Relaxed structures from a DFT study of interstitial H at the coincidence interface of B20 CoSi(001) with TiN(001)

They can include metastable forms and reference structures, such as a clean host or a free molecule. Learned potentials proposed many of the starting structures, and made any amorphous part.

A periodic cell (Co48HN36Si48Ti36), relaxed in r2SCAN with the first 34 atoms held:
169
Lattice="8.7644 0 0 0 8.7644 0 0.3739 -0.2169 22.9423" pbc="T T T"
N 5.925 0.057 19.01
N 5.936 2.935 19.006
N 8.79 2.94 19.036
N 2.962 5.871 19.044
Ti 4.413 7.338 19.049
N 2.968 0.06 19.062
N 8.785 0.053 19.064
N 2.959 2.928 19.065
Ti 4.426 4.424 19.058
Ti 1.547 7.343 19.135
Ti 1.506 1.495 19.152
Ti 1.539 4.403 19.208
Ti 7.34 4.397 19.209
N 8.827 5.878 19.2
Ti 7.326 7.345 19.234
Ti 4.462 1.491 19.299
N 5.85 5.879 19.279
Ti 7.349 1.504 19.689
Co 0.425 5.918 21.166
Co 5.097 5.923 21.295
Si 8.553 8.206 21.546
Co 5.052 1.561 21.612
Si 8.507 3.62 21.563
Si 4.158 3.701 21.565
Si 4.182 8.142 21.558
Co 0.649 1.554 21.657
Si 2.824 1.479 22.137
Si 2.768 5.881 22.097
Si 7.205 1.49 22.332
Co 1.906 3.776 22.336
Si 7.161 5.866 22.259
Co 1.953 8.06 22.337
Co 6.333 3.729 22.407
Co 6.362 8.09 22.392
Co 3.734 3.01 0.733
Si 0.233 5.25 0.72
Si 4.608 5.25 0.707
Co 3.754 7.35 0.675
Co 8.156 7.353 0.673
Si 0.277 0.839 0.78
Si 4.628 0.838 0.777
Co 8.142 3.03 0.779
Si 1.606 3.041 1.539
Si 1.623 7.407 1.523
Si 6.004 7.418 1.549
Co 2.494 0.793 1.617
Co 6.885 0.796 1.625
Si 5.983 3.049 1.573
Co 2.483 5.187 1.589
Co 6.868 5.197 1.612
Co 0.299 1.717 2.904
Co 4.679 1.717 2.9
Si 3.802 3.872 2.936
Co 0.295 6.108 2.884
Co 4.672 6.103 2.876
Si 3.808 8.239 2.932
Si 8.196 8.238 2.934
Si 8.193 3.879 2.953
Si 2.443 1.672 3.748
Si 2.44 6.058 3.738
Si 6.816 6.06 3.749
Si 6.822 1.672 3.759
Co 1.571 3.917 3.799
Co 5.945 3.919 3.804
Co 1.572 8.287 3.792
Co 5.953 8.29 3.798
Si 0.247 0.84 5.121
Si 4.636 0.85 5.132
Co 3.767 2.996 5.077
Co 8.14 2.994 5.075
Si 0.253 5.242 5.123
Si 4.635 5.243 5.13
Co 3.769 7.378 5.082
Co 8.143 7.375 5.078
Si 1.624 3.037 5.921
Si 6.002 3.045 5.938
Si 1.625 7.422 5.94
Co 2.495 0.799 5.976
Co 6.872 0.791 5.994
Co 2.491 5.197 5.976
Co 6.873 5.205 5.991
Si 6.005 7.426 5.95
Co 0.309 1.706 7.245
Co 4.702 1.723 7.277
Si 3.812 3.886 7.311
Si 8.201 3.875 7.284
Co 0.295 6.107 7.274
Co 4.705 6.114 7.281
Si 3.826 8.262 7.341
Si 8.197 8.232 7.352
Si 2.446 1.645 8.106
Si 6.84 1.645 8.127
Co 1.576 3.9 8.11
Co 5.955 3.953 8.137
Si 2.444 6.062 8.128
Si 6.85 6.064 8.184
Co 1.567 8.274 8.156
Co 5.987 8.294 8.211
Co 3.747 2.955 9.437
Co 8.164 2.976 9.363
Co 3.787 7.374 9.434
Si 0.261 5.19 9.544
Si 0.259 0.834 9.589
Si 4.654 5.27 9.645
Co 8.197 7.357 9.56
Si 4.655 0.781 9.673
Si 5.971 2.974 10.106
Si 1.54 2.95 10.184
Co 2.449 0.746 10.27
Co 2.448 5.172 10.256
Co 6.892 5.059 10.437
Si 1.66 7.358 10.377
Si 6.046 7.376 10.353
Co 6.887 0.931 10.513
H 4.329 3.028 10.878
Ti 8.837 5.885 12.16
Ti 8.834 0.013 12.258
Ti 2.935 2.941 12.283
N 7.346 1.441 12.528
Ti 2.978 0.046 12.648
N 7.364 4.463 12.591
Ti 2.975 5.859 12.632
Ti 5.874 -0.023 12.668
Ti 5.859 2.947 12.706
Ti 8.806 2.967 12.678
Ti 5.891 5.915 12.654
N 1.495 7.32 12.704
N 1.463 1.497 12.789
N 4.417 1.494 12.761
N 1.454 4.438 12.792
N 4.412 4.414 12.776
N 4.376 7.33 12.774
N 7.441 7.318 12.824
N 2.953 0.032 14.795
N 5.899 0.03 14.789
N 8.815 0.032 14.824
Ti 1.494 1.498 14.787
Ti 4.403 1.504 14.809
Ti 7.37 1.463 14.755
N 2.948 2.951 14.829
N 5.898 2.952 14.784
N 8.796 2.953 14.787
Ti 1.489 4.407 14.786
Ti 4.402 4.401 14.843
Ti 7.362 4.441 14.814
N 2.951 5.874 14.806
N 5.895 5.872 14.819
Ti 4.437 7.336 14.844
Ti 7.388 7.328 14.806
N 8.813 5.868 14.917
Ti 1.479 7.335 14.853
N 7.356 1.493 16.894
Ti 2.975 0.043 16.97
Ti 8.779 0.039 17.032
Ti 5.915 0.063 16.976
N 1.496 1.49 17
N 4.434 1.496 16.99
Ti 5.904 2.926 16.955
Ti 8.785 2.944 16.979
Ti 2.975 2.951 17.011
N 1.497 4.411 17.048
N 4.433 4.408 16.983
N 7.351 4.417 17.016
Ti 2.947 5.864 16.965
Ti 5.898 5.874 16.981
N 1.495 7.343 17.03
N 4.433 7.338 16.982
N 7.354 7.332 17.048
Ti 8.81 5.874 17.069

A periodic cell (Co48HN36Si48Ti36), relaxed in r2SCAN with the first 34 atoms held:
169
Lattice="8.7644 0 0 0 8.7644 0 0.3739 -0.2169 22.9423" pbc="T T T"
N 5.925 0.057 19.01
N 5.936 2.935 19.006
N 8.79 2.94 19.036
N 2.962 5.871 19.044
Ti 4.413 7.338 19.049
N 2.968 0.06 19.062
N 8.785 0.053 19.064
N 2.959 2.928 19.065
Ti 4.426 4.424 19.058
Ti 1.547 7.343 19.135
Ti 1.506 1.495 19.152
Ti 1.539 4.403 19.208
Ti 7.34 4.397 19.209
N 8.827 5.878 19.2
Ti 7.326 7.345 19.234
Ti 4.462 1.491 19.299
N 5.85 5.879 19.279
Ti 7.349 1.504 19.689
Co 0.425 5.918 21.166
Co 5.097 5.923 21.295
Si 8.553 8.206 21.546
Co 5.052 1.561 21.612
Si 8.507 3.62 21.563
Si 4.158 3.701 21.565
Si 4.182 8.142 21.558
Co 0.649 1.554 21.657
Si 2.824 1.479 22.137
Si 2.768 5.881 22.097
Si 7.205 1.49 22.332
Co 1.906 3.776 22.336
Si 7.161 5.866 22.259
Co 1.953 8.06 22.337
Co 6.333 3.729 22.407
Co 6.362 8.09 22.392
Co 3.727 3.012 0.73
Si 0.228 5.251 0.716
Si 4.603 5.252 0.703
Co 3.748 7.352 0.673
Co 8.151 7.356 0.672
Si 0.27 0.84 0.779
Si 4.622 0.839 0.773
Co 8.136 3.032 0.777
Si 1.598 3.043 1.536
Si 1.615 7.409 1.521
Si 5.997 7.42 1.546
Co 2.486 0.797 1.611
Co 6.877 0.799 1.621
Si 5.976 3.051 1.57
Co 2.475 5.191 1.583
Co 6.86 5.201 1.608
Co 0.286 1.721 2.899
Co 4.667 1.721 2.893
Si 3.789 3.877 2.93
Si 8.18 3.883 2.948
Co 0.282 6.112 2.878
Co 4.66 6.107 2.869
Si 3.795 8.242 2.925
Si 8.184 8.242 2.93
Si 2.428 1.677 3.739
Si 2.426 6.062 3.73
Si 6.802 6.065 3.744
Si 6.808 1.676 3.753
Co 1.556 3.923 3.792
Co 5.931 3.925 3.797
Co 1.557 8.293 3.785
Co 5.939 8.295 3.79
Si 0.228 0.848 5.117
Si 4.617 0.853 5.118
Co 3.747 3.002 5.065
Co 8.122 3.001 5.069
Si 0.234 5.248 5.115
Si 4.617 5.25 5.12
Co 3.75 7.384 5.07
Co 8.123 7.383 5.074
Si 1.603 3.043 5.914
Si 5.983 3.054 5.927
Si 1.607 7.429 5.929
Si 5.983 7.437 5.946
Co 2.475 0.804 5.959
Co 6.85 0.799 5.993
Co 2.471 5.205 5.966
Co 6.852 5.215 5.984
Co 0.279 1.719 7.243
Co 4.68 1.725 7.248
Si 3.795 3.894 7.289
Si 8.17 3.884 7.279
Co 0.275 6.12 7.26
Co 4.676 6.127 7.269
Si 8.171 8.246 7.341
Si 3.803 8.268 7.336
Si 2.428 1.651 8.078
Si 6.796 1.662 8.135
Co 1.543 3.915 8.099
Co 5.928 3.952 8.119
Si 2.428 6.07 8.122
Co 1.552 8.282 8.139
Si 6.811 6.074 8.171
Co 5.949 8.312 8.213
Co 3.738 2.972 9.364
Co 8.117 2.979 9.382
Co 3.755 7.385 9.442
Si 0.247 5.241 9.512
Co 8.172 7.377 9.527
Si 0.235 0.811 9.556
Si 4.62 0.828 9.689
Si 4.615 5.248 9.655
Si 1.592 2.96 10.143
Si 5.873 3 10.137
Co 2.411 0.791 10.268
Co 2.419 5.156 10.258
Si 6.015 7.379 10.338
Co 6.864 5.134 10.355
Si 1.639 7.373 10.367
Co 6.861 0.903 10.48
H 8.769 3.065 10.8
Ti 8.836 5.875 12.131
Ti 8.841 0.017 12.225
Ti 2.96 2.937 12.276
N 7.358 1.44 12.523
Ti 2.983 5.851 12.626
Ti 2.986 0.042 12.659
Ti 5.888 -0.025 12.671
N 4.428 1.498 12.744
Ti 5.886 2.934 12.701
N 7.386 4.45 12.658
Ti 5.911 5.901 12.655
N 1.5 7.316 12.692
N 1.475 1.499 12.791
Ti 8.817 2.965 12.779
N 1.466 4.429 12.795
N 4.425 4.4 12.759
N 4.392 7.322 12.763
N 7.454 7.313 12.815
N 2.963 0.028 14.79
N 5.906 0.025 14.791
N 8.822 0.027 14.835
Ti 1.509 1.487 14.803
Ti 4.411 1.504 14.804
Ti 7.374 1.456 14.772
N 2.959 2.947 14.833
N 5.904 2.948 14.797
N 8.809 2.948 14.83
Ti 1.503 4.41 14.8
Ti 4.412 4.395 14.836
Ti 7.364 4.439 14.823
N 2.962 5.871 14.802
N 5.902 5.87 14.822
Ti 4.446 7.331 14.838
Ti 7.397 7.325 14.801
N 8.821 5.867 14.931
Ti 1.486 7.332 14.851
N 7.358 1.49 16.905
Ti 2.98 0.041 16.967
Ti 8.782 0.036 17.034
Ti 5.918 0.061 16.975
N 1.501 1.487 17.003
N 4.437 1.494 16.991
Ti 5.905 2.924 16.962
Ti 8.788 2.942 16.976
Ti 2.982 2.95 17.014
N 4.436 4.406 16.981
N 7.354 4.417 17.029
Ti 2.952 5.862 16.965
Ti 5.901 5.872 16.985
N 1.499 7.341 17.03
N 4.436 7.336 16.98
N 7.356 7.33 17.049
N 1.502 4.41 17.051
Ti 8.814 5.874 17.073

A periodic cell (Co48HN36Si48Ti36), relaxed in r2SCAN with the first 34 atoms held:
169
Lattice="8.7644 0 0 0 8.7644 0 0.3739 -0.2169 22.9423" pbc="T T T"
N 5.925 0.057 19.01
N 5.936 2.935 19.006
N 8.79 2.94 19.036
N 2.962 5.871 19.044
Ti 4.413 7.338 19.049
N 2.968 0.06 19.062
N 8.785 0.053 19.064
N 2.959 2.928 19.065
Ti 4.426 4.424 19.058
Ti 1.547 7.343 19.135
Ti 1.506 1.495 19.152
Ti 1.539 4.403 19.208
Ti 7.34 4.397 19.209
N 8.827 5.878 19.2
Ti 7.326 7.345 19.234
Ti 4.462 1.491 19.299
N 5.85 5.879 19.279
Ti 7.349 1.504 19.689
Co 0.425 5.918 21.166
Co 5.097 5.923 21.295
Si 8.553 8.206 21.546
Co 5.052 1.561 21.612
Si 8.507 3.62 21.563
Si 4.158 3.701 21.565
Si 4.182 8.142 21.558
Co 0.649 1.554 21.657
Si 2.824 1.479 22.137
Si 2.768 5.881 22.097
Si 7.205 1.49 22.332
Co 1.906 3.776 22.336
Si 7.161 5.866 22.259
Co 1.953 8.06 22.337
Co 6.333 3.729 22.407
Co 6.362 8.09 22.392
Co 3.733 3.009 0.732
Si 0.233 5.248 0.719
Si 4.607 5.249 0.706
Co 3.754 7.348 0.673
Co 8.156 7.352 0.672
Si 0.276 0.838 0.78
Si 4.628 0.837 0.776
Co 8.141 3.028 0.778
Si 1.605 3.039 1.537
Si 1.622 7.404 1.522
Si 6.004 7.416 1.548
Co 2.494 0.791 1.615
Co 6.885 0.794 1.624
Si 5.982 3.047 1.571
Co 2.482 5.185 1.587
Co 6.867 5.195 1.61
Co 0.298 1.714 2.902
Co 4.678 1.714 2.898
Si 3.8 3.869 2.935
Co 0.294 6.104 2.882
Co 4.671 6.1 2.874
Si 3.806 8.235 2.929
Si 8.195 8.235 2.931
Si 8.191 3.876 2.951
Si 2.441 1.668 3.745
Si 2.438 6.054 3.736
Si 6.815 6.055 3.747
Si 6.82 1.667 3.756
Co 1.569 3.914 3.797
Co 5.943 3.915 3.802
Co 1.571 8.283 3.789
Co 5.952 8.285 3.794
Si 0.245 0.836 5.118
Si 4.635 0.843 5.126
Co 3.764 2.99 5.075
Co 8.137 2.99 5.073
Si 0.251 5.238 5.122
Si 4.632 5.236 5.127
Co 3.767 7.372 5.077
Co 8.143 7.37 5.075
Si 1.619 3.033 5.918
Si 5.999 3.041 5.935
Si 1.623 7.418 5.938
Si 6.004 7.416 5.944
Co 2.494 0.792 5.971
Co 6.869 0.785 5.99
Co 2.489 5.193 5.972
Co 6.87 5.199 5.987
Co 0.3 1.702 7.241
Co 4.701 1.712 7.271
Si 3.808 3.88 7.308
Si 8.192 3.87 7.284
Co 0.295 6.103 7.272
Co 4.702 6.101 7.278
Si 3.821 8.245 7.334
Si 8.2 8.227 7.348
Si 6.835 1.639 8.126
Si 2.436 1.654 8.084
Co 1.566 3.902 8.104
Co 5.951 3.951 8.136
Si 2.445 6.056 8.129
Si 6.847 6.055 8.185
Co 1.568 8.274 8.16
Co 5.997 8.27 8.191
Co 3.734 2.946 9.415
Co 8.13 2.976 9.363
Co 3.794 7.36 9.434
Si 0.255 5.195 9.539
Si 0.259 0.839 9.59
Si 4.69 0.765 9.599
Co 8.2 7.357 9.562
Si 4.645 5.224 9.684
Si 5.91 2.969 10.118
Co 2.481 0.762 10.237
Si 1.495 2.989 10.186
Co 2.446 5.159 10.261
Co 6.896 5.053 10.444
Si 1.668 7.361 10.381
Si 6.044 7.364 10.35
Co 6.88 0.915 10.504
H 3.5 1.852 10.77
Ti 8.838 5.888 12.157
Ti 8.833 0.016 12.255
Ti 2.926 2.96 12.29
N 7.346 1.444 12.523
N 7.363 4.465 12.576
Ti 2.978 5.862 12.619
Ti 2.979 0.05 12.686
Ti 5.876 -0.022 12.667
Ti 5.873 2.946 12.703
Ti 8.811 2.968 12.671
Ti 5.892 5.918 12.663
N 1.5 7.328 12.692
N 1.468 1.498 12.805
N 4.424 1.502 12.772
N 1.457 4.446 12.804
N 4.411 4.407 12.765
N 4.378 7.335 12.775
N 7.446 7.32 12.824
N 2.954 0.035 14.803
N 5.902 0.031 14.791
N 8.816 0.034 14.826
Ti 1.493 1.505 14.798
Ti 4.409 1.51 14.812
Ti 7.372 1.465 14.757
N 2.951 2.956 14.83
N 5.898 2.956 14.787
N 8.797 2.956 14.784
Ti 1.49 4.414 14.791
Ti 4.402 4.401 14.836
Ti 7.364 4.442 14.82
N 2.954 5.877 14.807
N 5.897 5.874 14.819
Ti 4.44 7.336 14.847
Ti 7.39 7.331 14.805
N 8.813 5.872 14.917
Ti 1.481 7.337 14.856
N 7.356 1.495 16.895
Ti 2.977 0.046 16.965
Ti 8.779 0.04 17.033
Ti 5.916 0.065 16.977
N 1.496 1.491 17.003
N 4.435 1.498 16.994
Ti 5.905 2.926 16.956
Ti 8.785 2.947 16.982
Ti 2.976 2.954 17.013
N 1.497 4.412 17.049
N 4.434 4.409 16.982
N 7.351 4.418 17.016
Ti 2.947 5.864 16.968
Ti 5.899 5.875 16.978
N 1.496 7.344 17.031
N 4.434 7.339 16.983
N 7.354 7.333 17.048
Ti 8.811 5.875 17.07

A periodic cell (Co48HN36Si48Ti36), relaxed in r2SCAN with the first 34 atoms held:
169
Lattice="8.7644 0 0 0 8.7644 0 0.3739 -0.2169 22.9423" pbc="T T T"
N 5.925 0.057 19.01
N 5.936 2.935 19.006
N 8.79 2.94 19.036
N 2.962 5.871 19.044
Ti 4.413 7.338 19.049
N 2.968 0.06 19.062
N 8.785 0.053 19.064
N 2.959 2.928 19.065
Ti 4.426 4.424 19.058
Ti 1.547 7.343 19.135
Ti 1.506 1.495 19.152
Ti 1.539 4.403 19.208
Ti 7.34 4.397 19.209
N 8.827 5.878 19.2
Ti 7.326 7.345 19.234
Ti 4.462 1.491 19.299
N 5.85 5.879 19.279
Ti 7.349 1.504 19.689
Co 0.425 5.918 21.166
Co 5.097 5.923 21.295
Si 8.553 8.206 21.546
Co 5.052 1.561 21.612
Si 8.507 3.62 21.563
Si 4.158 3.701 21.565
Si 4.182 8.142 21.558
Co 0.649 1.554 21.657
Si 2.824 1.479 22.137
Si 2.768 5.881 22.097
Si 7.205 1.49 22.332
Co 1.906 3.776 22.336
Si 7.161 5.866 22.259
Co 1.953 8.06 22.337
Co 6.333 3.729 22.407
Co 6.362 8.09 22.392
Co 3.727 3.013 0.731
Si 0.227 5.252 0.716
Si 4.602 5.253 0.703
Co 3.748 7.353 0.674
Co 8.15 7.356 0.673
Si 0.27 0.841 0.779
Si 4.622 0.84 0.774
Co 8.135 3.033 0.778
Si 1.598 3.045 1.537
Si 1.615 7.411 1.522
Si 5.996 7.422 1.548
Co 2.486 0.798 1.612
Co 6.876 0.8 1.623
Si 5.975 3.053 1.571
Co 2.474 5.193 1.584
Co 6.859 5.202 1.609
Co 0.285 1.723 2.899
Co 4.666 1.724 2.894
Si 3.788 3.879 2.931
Si 8.179 3.885 2.949
Co 0.281 6.114 2.879
Co 4.658 6.109 2.871
Si 3.795 8.244 2.927
Si 8.183 8.244 2.931
Si 2.426 1.679 3.741
Si 2.424 6.065 3.732
Si 6.801 6.068 3.745
Si 6.807 1.678 3.754
Co 1.554 3.926 3.793
Co 5.929 3.928 3.799
Co 1.557 8.295 3.787
Co 5.938 8.297 3.793
Si 0.227 0.85 5.118
Si 4.616 0.859 5.121
Co 3.744 3.005 5.068
Co 8.12 3.002 5.069
Si 0.231 5.251 5.117
Si 4.615 5.253 5.124
Co 3.749 7.387 5.075
Co 8.123 7.387 5.076
Si 1.598 3.045 5.914
Si 5.981 3.054 5.926
Si 1.604 7.435 5.935
Co 2.471 0.81 5.964
Co 6.85 0.801 5.996
Co 2.467 5.21 5.967
Co 6.851 5.22 5.983
Si 5.984 7.439 5.951
Co 0.277 1.719 7.245
Co 4.674 1.734 7.256
Si 3.782 3.895 7.295
Si 8.164 3.883 7.282
Co 0.27 6.123 7.264
Co 4.67 6.128 7.277
Si 3.808 8.28 7.322
Si 8.176 8.251 7.347
Si 2.418 1.659 8.091
Si 6.801 1.67 8.136
Co 1.536 3.913 8.095
Co 5.929 3.951 8.107
Si 2.412 6.059 8.119
Si 6.806 6.085 8.172
Co 1.559 8.285 8.159
Co 5.949 8.319 8.223
Co 3.7 2.983 9.388
Co 8.108 3.003 9.378
Co 3.715 7.389 9.447
Si 0.235 5.206 9.531
Co 8.2 7.379 9.526
Si 0.227 0.862 9.58
Si 4.606 5.211 9.623
Si 4.616 0.868 9.661
Si 5.871 3.013 10.132
Si 1.512 2.974 10.17
Co 2.421 5.16 10.247
Co 2.41 0.786 10.27
Co 6.844 5.14 10.345
Si 1.624 7.368 10.396
Si 6.095 7.407 10.355
Co 6.859 0.926 10.498
H 4.416 7.332 10.751
Ti 8.835 5.872 12.134
Ti 8.838 0.013 12.234
Ti 2.96 2.939 12.264
N 7.352 1.439 12.518
Ti 2.984 0.048 12.679
Ti 5.89 -0.023 12.692
N 4.427 1.496 12.743
Ti 5.884 2.935 12.7
Ti 8.822 2.961 12.693
N 7.388 4.448 12.66
Ti 2.98 5.843 12.657
Ti 5.915 5.896 12.67
N 1.507 7.315 12.675
N 1.483 1.491 12.778
N 1.472 4.432 12.787
N 4.425 4.401 12.759
N 4.393 7.319 12.81
N 7.451 7.309 12.819
N 2.961 0.028 14.795
N 5.908 0.026 14.799
N 8.823 0.027 14.825
Ti 1.503 1.493 14.788
Ti 4.411 1.505 14.808
Ti 7.379 1.459 14.763
N 2.958 2.946 14.832
N 5.906 2.946 14.793
N 8.808 2.946 14.795
Ti 1.498 4.402 14.789
Ti 4.413 4.392 14.839
Ti 7.37 4.432 14.814
N 2.959 5.868 14.808
N 5.904 5.866 14.826
Ti 7.398 7.322 14.811
N 8.822 5.863 14.925
Ti 1.484 7.33 14.859
Ti 4.447 7.33 14.853
N 7.36 1.49 16.899
Ti 2.979 0.042 16.968
Ti 8.783 0.036 17.032
Ti 5.92 0.061 16.976
N 1.5 1.488 16.999
N 4.438 1.495 16.992
Ti 2.981 2.949 17.013
Ti 5.907 2.923 16.959
Ti 8.789 2.942 16.982
N 1.501 4.408 17.048
N 4.437 4.405 16.983
N 7.356 4.415 17.027
Ti 2.95 5.859 16.965
Ti 5.903 5.87 16.988
N 1.5 7.34 17.028
N 4.436 7.335 16.985
N 7.358 7.33 17.05
Ti 8.814 5.872 17.071

A periodic cell (Co48HN36Si48Ti36), relaxed in r2SCAN with the first 34 atoms held:
169
Lattice="8.7644 0 0 0 8.7644 0 0.3739 -0.2169 22.9423" pbc="T T T"
N 5.925 0.057 19.01
N 5.936 2.935 19.006
N 8.79 2.94 19.036
N 2.962 5.871 19.044
Ti 4.413 7.338 19.049
N 2.968 0.06 19.062
N 8.785 0.053 19.064
N 2.959 2.928 19.065
Ti 4.426 4.424 19.058
Ti 1.547 7.343 19.135
Ti 1.506 1.495 19.152
Ti 1.539 4.403 19.208
Ti 7.34 4.397 19.209
N 8.827 5.878 19.2
Ti 7.326 7.345 19.234
Ti 4.462 1.491 19.299
N 5.85 5.879 19.279
Ti 7.349 1.504 19.689
Co 0.425 5.918 21.166
Co 5.097 5.923 21.295
Si 8.553 8.206 21.546
Co 5.052 1.561 21.612
Si 8.507 3.62 21.563
Si 4.158 3.701 21.565
Si 4.182 8.142 21.558
Co 0.649 1.554 21.657
Si 2.824 1.479 22.137
Si 2.768 5.881 22.097
Si 7.205 1.49 22.332
Co 1.906 3.776 22.336
Si 7.161 5.866 22.259
Co 1.953 8.06 22.337
Co 6.333 3.729 22.407
Co 6.362 8.09 22.392
Co 3.726 3.016 0.73
Si 0.227 5.255 0.714
Si 4.602 5.256 0.701
Co 3.747 7.356 0.674
Co 8.15 7.359 0.672
Si 0.27 0.844 0.778
Si 4.622 0.843 0.773
Co 8.135 3.035 0.777
Si 1.598 3.05 1.536
Si 1.615 7.416 1.521
Si 5.996 7.427 1.546
Co 2.485 0.804 1.61
Co 6.876 0.806 1.621
Si 5.975 3.057 1.569
Co 2.474 5.198 1.581
Co 6.859 5.207 1.607
Co 0.284 1.73 2.898
Co 4.665 1.73 2.892
Si 3.788 3.885 2.928
Si 8.179 3.892 2.946
Co 0.28 6.121 2.876
Co 4.657 6.116 2.867
Si 3.794 8.252 2.924
Si 8.183 8.252 2.929
Si 2.426 1.689 3.739
Si 2.425 6.074 3.728
Si 6.801 6.078 3.741
Si 6.806 1.688 3.752
Co 1.554 3.935 3.789
Co 5.929 3.937 3.794
Co 1.556 8.306 3.783
Co 5.937 8.308 3.789
Si 0.226 0.863 5.118
Si 4.614 0.868 5.119
Co 3.742 3.015 5.063
Co 8.119 3.014 5.067
Si 0.232 5.263 5.11
Si 4.614 5.263 5.115
Co 3.747 7.4 5.07
Co 8.121 7.4 5.071
Si 1.598 3.059 5.912
Si 5.98 3.067 5.924
Si 1.606 7.45 5.928
Si 5.982 7.456 5.942
Co 2.47 0.823 5.964
Co 6.847 0.818 5.992
Co 2.469 5.222 5.961
Co 6.851 5.232 5.975
Co 0.272 1.742 7.244
Co 4.673 1.746 7.249
Co 0.274 6.146 7.249
Si 3.783 3.907 7.289
Si 8.161 3.902 7.278
Co 4.673 6.143 7.258
Si 3.8 8.289 7.337
Si 8.169 8.273 7.343
Si 2.416 1.671 8.088
Si 6.79 1.689 8.143
Co 1.536 3.937 8.094
Co 5.92 3.964 8.109
Si 2.434 6.096 8.11
Si 6.81 6.105 8.146
Co 1.543 8.306 8.149
Co 5.947 8.338 8.208
Co 3.711 2.988 9.375
Co 8.125 3.014 9.388
Co 3.76 7.404 9.438
Si 0.29 5.303 9.484
Co 8.179 7.407 9.529
Si 0.234 0.867 9.582
Si 4.61 5.268 9.626
Si 4.623 0.846 9.693
Si 5.847 3.026 10.14
Si 1.548 2.975 10.155
Co 2.422 5.178 10.248
Co 2.421 0.79 10.274
Co 6.873 5.162 10.279
Si 6.017 7.401 10.332
Si 1.645 7.392 10.382
Co 6.867 0.952 10.51
H 8.052 4.006 10.601
Ti 8.826 5.867 12.149
Ti 8.834 0.004 12.257
Ti 2.949 2.935 12.258
N 7.354 1.436 12.517
Ti 2.987 5.842 12.628
Ti 2.988 0.038 12.655
Ti 5.885 -0.036 12.675
N 4.424 1.492 12.744
Ti 5.878 2.921 12.714
Ti 8.828 2.948 12.739
Ti 5.92 5.884 12.652
N 1.499 7.305 12.689
N 1.484 1.489 12.787
N 1.472 4.424 12.798
N 4.427 4.395 12.757
N 7.397 4.431 12.758
N 4.395 7.311 12.767
N 7.447 7.299 12.814
N 2.963 0.02 14.791
N 5.906 0.019 14.791
N 8.822 0.021 14.821
Ti 7.375 1.449 14.768
Ti 1.511 1.483 14.797
Ti 4.409 1.497 14.807
N 2.959 2.941 14.837
N 5.904 2.939 14.8
N 8.81 2.939 14.812
Ti 1.502 4.401 14.796
Ti 4.413 4.389 14.838
Ti 7.366 4.43 14.824
N 2.962 5.865 14.804
N 5.901 5.863 14.827
Ti 1.486 7.326 14.848
Ti 4.446 7.324 14.838
Ti 7.395 7.316 14.81
N 8.823 5.86 14.934
N 7.36 1.486 16.902
Ti 2.98 0.038 16.968
Ti 8.782 0.033 17.032
Ti 5.919 0.057 16.974
N 1.501 1.484 17.001
N 4.438 1.491 16.991
Ti 2.981 2.947 17.014
Ti 5.906 2.92 16.963
Ti 8.788 2.939 16.984
N 4.436 4.403 16.983
N 7.355 4.414 17.039
Ti 2.951 5.859 16.966
Ti 5.901 5.869 16.993
N 1.5 7.338 17.029
N 4.436 7.332 16.981
N 7.357 7.328 17.05
N 1.502 4.407 17.052
Ti 8.814 5.871 17.075
